Relaxed structures from a DFT study of the reaction As (adatom) + Ge (top layer) → As (top layer) + Ge (adatom) (an adatom's exchange into the top layer) on clean Si(001)-2×1, with its top layer of Ge

They can include metastable forms and reference structures, such as a clean host or a free molecule. Learned potentials proposed many of the starting structures, and made any amorphous part.

A slab (AsGe16H32Si96, net moment 1 μB), relaxed in r2SCAN+rVV10 with the first 64 atoms held:
145
Lattice="15.3748 0 0 0 15.3748 0 0 0 22.5" pbc="T T F"
H 1.922 0.789 6
H 5.766 0.789 6
H 9.609 0.789 6
H 13.453 0.789 6
H 1.922 3.055 6
H 5.766 3.055 6
H 9.609 3.055 6
H 13.453 3.055 6
H 1.922 4.633 6
H 5.766 4.633 6
H 9.609 4.633 6
H 13.453 4.633 6
H 1.922 6.899 6
H 5.766 6.899 6
H 9.609 6.899 6
H 13.453 6.899 6
H 1.922 8.476 6
H 5.766 8.476 6
H 9.609 8.476 6
H 13.453 8.476 6
H 1.922 10.742 6
H 5.766 10.742 6
H 9.609 10.742 6
H 13.453 10.742 6
H 1.922 12.32 6
H 5.766 12.32 6
H 9.609 12.32 6
H 13.453 12.32 6
H 1.922 14.586 6
H 5.766 14.586 6
H 9.609 14.586 6
H 13.453 14.586 6
Si 1.922 1.922 6.968
Si 5.766 1.922 6.968
Si 9.609 1.922 6.968
Si 13.453 1.922 6.968
Si 1.922 5.766 6.968
Si 5.766 5.766 6.968
Si 9.609 5.766 6.968
Si 13.453 5.766 6.968
Si 1.922 9.609 6.968
Si 5.766 9.609 6.968
Si 9.609 9.609 6.968
Si 13.453 9.609 6.968
Si 1.922 13.453 6.968
Si 5.766 13.453 6.968
Si 9.609 13.453 6.968
Si 13.453 13.453 6.968
Si 0 1.922 8.327
Si 3.844 1.922 8.327
Si 7.687 1.922 8.327
Si 11.531 1.922 8.327
Si 0 5.766 8.327
Si 3.844 5.766 8.327
Si 7.687 5.766 8.327
Si 11.531 5.766 8.327
Si 0 9.609 8.327
Si 3.844 9.609 8.327
Si 7.687 9.609 8.327
Si 11.531 9.609 8.327
Si 0 13.453 8.327
Si 3.844 13.453 8.327
Si 7.687 13.453 8.327
Si 11.531 13.453 8.327
Si 3.866 -0.001 9.69
Si 11.538 0 9.689
Si 15.322 -0.001 9.689
Si 3.892 3.845 9.685
Si 7.673 3.845 9.684
Si 11.577 3.844 9.689
Si 15.35 3.846 9.694
Si 3.858 7.687 9.681
Si 7.637 7.685 9.679
Si 11.548 7.687 9.673
Si 15.338 7.681 9.674
Si 3.897 11.531 9.685
Si 7.663 11.535 9.678
Si 11.571 11.53 9.679
Si 15.372 11.536 9.676
Si 7.647 15.372 9.696
Si 9.593 7.689 10.949
Si 1.902 0.001 10.963
Si 1.941 3.845 10.966
Si 9.628 3.841 10.972
Si 1.903 7.687 10.964
Si 1.948 11.534 10.966
Si 9.618 11.545 10.954
Si 9.595 15.362 10.994
Si 13.42 0 11.126
Si 5.79 3.842 11.12
Si 13.461 3.848 11.142
Si 5.741 7.695 11.114
Si 13.442 7.664 11.09
Si 5.786 11.536 11.126
Si 13.48 11.549 11.088
Si 5.751 15.365 11.133
Si 1.92 1.922 12.301
Si 9.605 1.924 12.315
Si 1.92 5.767 12.304
Si 9.644 5.776 12.284
Si 1.918 9.609 12.299
Si 9.503 9.617 12.252
Si 9.568 13.433 12.328
Si 1.927 13.456 12.303
Si 13.509 9.608 12.426
Si 5.768 1.923 12.52
Si 13.441 1.917 12.533
Si 5.752 5.776 12.504
Si 13.434 5.779 12.545
Si 5.767 9.604 12.517
Si 5.801 13.448 12.54
Si 13.459 13.443 12.521
Si 11.449 9.603 13.547
Si 7.78 5.883 13.73
Si 0.072 1.791 13.796
Si 7.757 1.801 13.81
Si 3.769 2.049 13.791
Si 11.443 2.041 13.815
Si 3.767 5.64 13.801
Si 11.419 5.667 13.829
Si 0.07 5.897 13.798
Si 0.068 9.482 13.792
Si 3.769 9.739 13.789
Si 7.765 9.668 13.799
Si 3.784 13.32 13.788
Si 7.788 13.404 13.842
Si 11.456 13.375 13.807
Si 0.078 13.585 13.795
Ge 10.509 0.016 14.649
Ge 0.932 3.844 14.604
Ge 8.643 3.847 14.637
Ge 2.903 7.693 14.609
Ge 0.933 11.532 14.604
Ge 2.917 15.367 14.602
Ge 10.702 7.713 14.906
Ge 10.539 11.444 14.931
As 8.193 7.734 15.185
Ge 0.532 0.001 15.41
Ge 3.315 3.84 15.407
Ge 11.021 3.849 15.425
Ge 0.511 7.692 15.41
Ge 3.319 11.531 15.404
Ge 8.025 11.5 15.398
Ge 8.14 15.318 15.369
Ge 11.821 9.61 16.081
